Relaxed surfaces of MnHf2Cd2 (I4/mmm)

Miller indices refer to the conventional cell with roughly a = 3.1 Å, c = 20.4 Å. A slab's termination, or an adsorbate's site, needn't be the most stable one. Unless it was free, the lattice is the bulk crystal's, which may come from another functional.

A (001) slab (4 Cd, 4 Hf and 2 Mn atoms), relaxed in r2SCAN:
10
Lattice="3.0371 0 0 0 3.0371 0 0 0 34.2311" pbc="T T F"
Cd 1.519 1.519 7.673
Hf 0 0 9.883
Mn 1.519 1.519 11.8
Hf 0 0 13.717
Cd 1.519 1.519 16.018
Cd 0 0 18.213
Hf 1.519 1.519 20.514
Mn 0 0 22.431
Hf 1.519 1.519 24.348
Cd 0 0 26.558

A (107) slab (24 Cd, 24 Hf and 12 Mn atoms), relaxed in r2SCAN with the first 24 atoms held:
60
Lattice="3.0371 0 0 0 30.212 0 0 0 27.4538" pbc="T T F"
Cd 1.519 11.713 11.322
Cd 0 26.819 11.322
Cd 0 14.37 11.816
Cd 1.519 29.476 11.816
Hf 0 1.991 12.38
Hf 1.519 17.097 12.38
Mn 1.519 4.42 12.648
Mn 0 19.526 12.648
Hf 0 6.849 12.916
Hf 1.519 21.955 12.916
Cd 1.519 9.576 13.48
Cd 0 24.682 13.48
Cd 0 12.233 13.974
Cd 1.519 27.339 13.974
Hf 1.519 14.96 14.538
Hf 0 30.066 14.538
Mn 1.519 2.283 14.806
Mn 0 17.389 14.806
Hf 0 4.712 15.074
Hf 1.519 19.818 15.074
Cd 1.519 7.439 15.638
Cd 0 22.545 15.638
Cd 0 10.096 16.132
Cd 1.519 25.202 16.132
Cd 1.519 3.861 7.541
Cd 0 18.967 7.541
Hf 0 6.477 8.18
Hf 1.519 21.583 8.18
Mn 1.519 8.793 8.423
Mn 0 23.899 8.423
Hf 0 11.269 8.721
Hf 1.519 26.375 8.721
Cd 1.519 13.979 8.929
Cd 0 29.085 8.929
Cd 1.519 1.424 9.563
Cd 0 16.53 9.563
Hf 0 4.14 10.214
Hf 1.519 19.246 10.214
Mn 1.519 6.529 10.528
Mn 0 21.635 10.528
Hf 0 8.987 10.76
Hf 1.519 24.093 10.76
Hf 1.519 12.822 16.693
Hf 0 27.928 16.693
Mn 1.519 0.174 16.925
Mn 0 15.28 16.925
Hf 0 2.563 17.24
Hf 1.519 17.669 17.24
Cd 1.519 5.279 17.891
Cd 0 20.385 17.891
Cd 0 7.83 18.524
Cd 1.519 22.936 18.524
Hf 1.519 10.54 18.733
Hf 0 25.646 18.733
Mn 0 13.016 19.03
Mn 1.519 28.122 19.03
Hf 0 0.226 19.274
Hf 1.519 15.332 19.274
Cd 1.519 2.842 19.913
Cd 0 17.948 19.913

A (105) slab (20 Cd, 20 Hf and 10 Mn atoms), relaxed in r2SCAN:
50
Lattice="3.0371 0 0 0 24.6652 0 0 0 29.5375" pbc="T T F"
Mn 0 0.989 7.481
Cd 0 20.506 7.834
Hf 1.519 23.217 8.096
Cd 0 3.857 9.255
Cd 1.519 6.683 9.334
Hf 0 9.545 9.581
Hf 1.519 1.122 9.821
Cd 0 18.076 10.414
Hf 1.519 20.889 10.436
Mn 0 23.267 10.354
Cd 1.519 15.223 10.57
Hf 0 12.462 11.128
Mn 1.519 10.208 11.713
Cd 1.519 4.997 11.907
Hf 0 7.787 11.923
Cd 0 2.36 12.208
Hf 1.519 24.222 12.505
Mn 0 21.719 12.773
Hf 1.519 19.276 13.01
Cd 0 16.49 13.124
Cd 1.519 13.875 13.501
Hf 0 11.125 13.915
Mn 1.519 8.635 14.24
Hf 0 6.175 14.477
Cd 1.519 3.386 14.602
Cd 0 0.72 14.935
Hf 1.519 22.596 15.061
Mn 0 20.135 15.298
Hf 1.519 17.646 15.623
Cd 0 14.896 16.037
Cd 1.519 12.28 16.415
Hf 0 9.495 16.528
Mn 1.519 7.051 16.765
Hf 0 4.548 17.033
Cd 1.519 1.746 17.329
Hf 1.519 20.984 17.615
Cd 0 23.774 17.631
Mn 0 18.563 17.825
Hf 1.519 16.309 18.41
Cd 0 13.548 18.968
Hf 0 7.881 19.102
Cd 1.519 10.694 19.124
Mn 1.519 5.503 19.184
Hf 0 2.983 19.716
Hf 1.519 19.226 19.956
Cd 0 22.088 20.204
Cd 1.519 0.248 20.283
Hf 0 5.552 21.442
Cd 1.519 8.262 21.705
Mn 1.519 3.114 22.056

A (1 0 11) slab (28 Cd, 28 Hf and 14 Mn atoms), relaxed in r2SCAN with the first 26 atoms held:
70
Lattice="3.0371 0 0 0 39.7101 0 0 0 26.4299" pbc="T T F"
Cd 0 2.813 11.282
Cd 1.519 22.668 11.282
Mn 0 10.221 11.573
Mn 1.519 30.076 11.573
Cd 0 17.628 11.864
Cd 1.519 37.483 11.864
Hf 1.519 5.353 12.425
Hf 1.519 12.533 12.363
Hf 0 25.208 12.425
Hf 0 32.388 12.363
Cd 0 0.258 12.924
Cd 1.519 20.113 12.924
Mn 0 7.665 13.215
Mn 1.519 27.52 13.215
Cd 0 15.073 13.506
Cd 1.519 34.928 13.506
Hf 1.519 9.978 14.005
Hf 0 29.833 14.005
Hf 1.519 2.798 14.067
Hf 0 22.653 14.067
Cd 1.519 17.558 14.565
Cd 0 37.413 14.565
Mn 0 5.11 14.857
Mn 1.519 24.965 14.857
Cd 0 12.517 15.148
Cd 1.519 32.373 15.148
Hf 1.519 13.255 7.757
Hf 0 33.11 7.757
Cd 0 8.233 8.073
Cd 1.519 28.088 8.073
Mn 0 15.418 8.401
Mn 1.519 35.273 8.401
Cd 1.519 3.207 8.662
Cd 0 23.063 8.662
Hf 1.519 10.616 9.198
Hf 1.519 17.721 9.196
Hf 0 30.471 9.198
Hf 0 37.577 9.196
Cd 0 5.537 9.551
Cd 1.519 25.392 9.551
Cd 1.519 0.424 9.964
Mn 0 12.833 10
Cd 0 20.279 9.964
Mn 1.519 32.689 10
Hf 1.519 15.124 10.737
Hf 0 34.979 10.737
Hf 1.519 7.948 10.771
Hf 0 27.803 10.771
Hf 1.519 0.207 15.693
Hf 1.519 7.383 15.659
Hf 0 20.062 15.693
Hf 0 27.238 15.659
Mn 0 2.497 16.43
Mn 1.519 22.352 16.43
Cd 1.519 14.907 16.465
Cd 0 34.762 16.465
Cd 0 9.794 16.879
Cd 1.519 29.649 16.879
Hf 1.519 4.715 17.232
Hf 0 17.464 17.234
Hf 0 24.57 17.232
Hf 1.519 37.319 17.234
Cd 1.519 12.123 17.768
Cd 0 31.978 17.768
Mn 1.519 19.768 18.029
Mn 0 39.623 18.029
Cd 0 7.098 18.357
Cd 1.519 26.953 18.357
Hf 1.519 2.076 18.673
Hf 0 21.931 18.673
